Relaxed crystal structures

Ra2HoBiO6 (Fm-3m), relaxed in r2SCAN:
{"group": "Fm-3m", "cell": {"a": 8.662}, "sites": [["Ra", "8c", 0.25, 0.25, 0.25], ["Ho", "4a", 0, 0, 0], ["Bi", "4b", 0.5, 0.5, 0.5], ["O", "24e", 0.2566, 0, 0]]}

Ra2HoAsO6 (Fm-3m), relaxed in r2SCAN:
{"group": "Fm-3m", "cell": {"a": 8.28}, "sites": [["Ra", "8c", 0.25, 0.25, 0.25], ["Ho", "4a", 0, 0, 0], ["As", "4b", 0.5, 0.5, 0.5], ["O", "24e", 0.2727, 0, 0]]}

Sr2HoBiO6 (P21/c), relaxed in r2SCAN:
{"group": "P2_1/n", "cell": {"a": 5.881, "b": 5.988, "c": 8.371, "beta": 90.13}, "sites": [["Sr", "4e", 0.0105, 0.042, 0.25], ["Ho", "2b", 0.5, 0, 0], ["Bi", "2c", 0, 0.5, 0], ["O", "4e", 0.2856, 0.2985, 0.0462], ["O", "4e", 0.1984, 0.7852, 0.0484], ["O", "4e", 0.9109, 0.4703, 0.2424]]}

Sr2HoBiO6 (P21/c), relaxed in PBEsol:
{"group": "P2_1/n", "cell": {"a": 5.854, "b": 5.977, "c": 8.341, "beta": 90.14}, "sites": [["Sr", "4e", 0.0117, 0.0442, 0.25], ["Ho", "2b", 0.5, 0, 0], ["Bi", "2c", 0, 0.5, 0], ["O", "4e", 0.2876, 0.2984, 0.0485], ["O", "4e", 0.1983, 0.787, 0.0508], ["O", "4e", 0.9068, 0.4673, 0.2432]]}

Sr2HoTaO6 (P21/c), relaxed in PBEsol:
{"group": "P2_1/n", "cell": {"a": 5.765, "b": 5.849, "c": 8.188, "beta": 90.19}, "sites": [["Sr", "4e", 0.0091, 0.0379, 0.2504], ["Ho", "2b", 0.5, 0, 0], ["Ta", "2c", 0, 0.5, 0], ["O", "4e", 0.2749, 0.3019, 0.0422], ["O", "4e", 0.1953, 0.7755, 0.0459], ["O", "4e", 0.9171, 0.4754, 0.2356]]}

Ba2LaAsO6 (Fm-3m), relaxed in PBEsol:
{"group": "Fm-3m", "cell": {"a": 8.368}, "sites": [["Ba", "8c", 0.25, 0.25, 0.25], ["La", "4a", 0, 0, 0], ["As", "4b", 0.5, 0.5, 0.5], ["O", "24e", 0.2778, 0, 0]]}

Ba2ScAsO6 (Fm-3m), relaxed in PBEsol:
{"group": "Fm-3m", "cell": {"a": 7.967}, "sites": [["Ba", "8c", 0.25, 0.25, 0.25], ["Sc", "4a", 0, 0, 0], ["As", "4b", 0.5, 0.5, 0.5], ["O", "24e", 0.2648, 0, 0]]}

Ra2LaAsO6 (Fm-3m), relaxed in PBEsol:
{"group": "Fm-3m", "cell": {"a": 8.449}, "sites": [["Ra", "8c", 0.25, 0.25, 0.25], ["La", "4a", 0, 0, 0], ["As", "4b", 0.5, 0.5, 0.5], ["O", "24e", 0.2782, 0, 0]]}

Ba2HoBiO6 (Fm-3m), relaxed in r2SCAN:
{"group": "Fm-3m", "cell": {"a": 8.583}, "sites": [["Ba", "8c", 0.25, 0.25, 0.25], ["Ho", "4a", 0, 0, 0], ["Bi", "4b", 0.5, 0.5, 0.5], ["O", "24e", 0.2564, 0, 0]]}

Ra2HoSbO6 (Fm-3m), relaxed in r2SCAN:
{"group": "Fm-3m", "cell": {"a": 8.499}, "sites": [["Ra", "8c", 0.25, 0.25, 0.25], ["Ho", "4a", 0, 0, 0], ["Sb", "4b", 0.5, 0.5, 0.5], ["O", "24e", 0.2637, 0, 0]]}

Sr2HoSbO6 (Fm-3m), relaxed in r2SCAN:
{"group": "Fm-3m", "cell": {"a": 8.286}, "sites": [["Sr", "8c", 0.25, 0.25, 0.25], ["Ho", "4a", 0, 0, 0], ["Sb", "4b", 0.5, 0.5, 0.5], ["O", "24e", 0.2625, 0, 0]]}

Ba2HoAsO6 (Fm-3m), relaxed in r2SCAN:
{"group": "Fm-3m", "cell": {"a": 8.175}, "sites": [["Ba", "8c", 0.25, 0.25, 0.25], ["Ho", "4a", 0, 0, 0], ["As", "4b", 0.5, 0.5, 0.5], ["O", "24e", 0.2721, 0, 0]]}
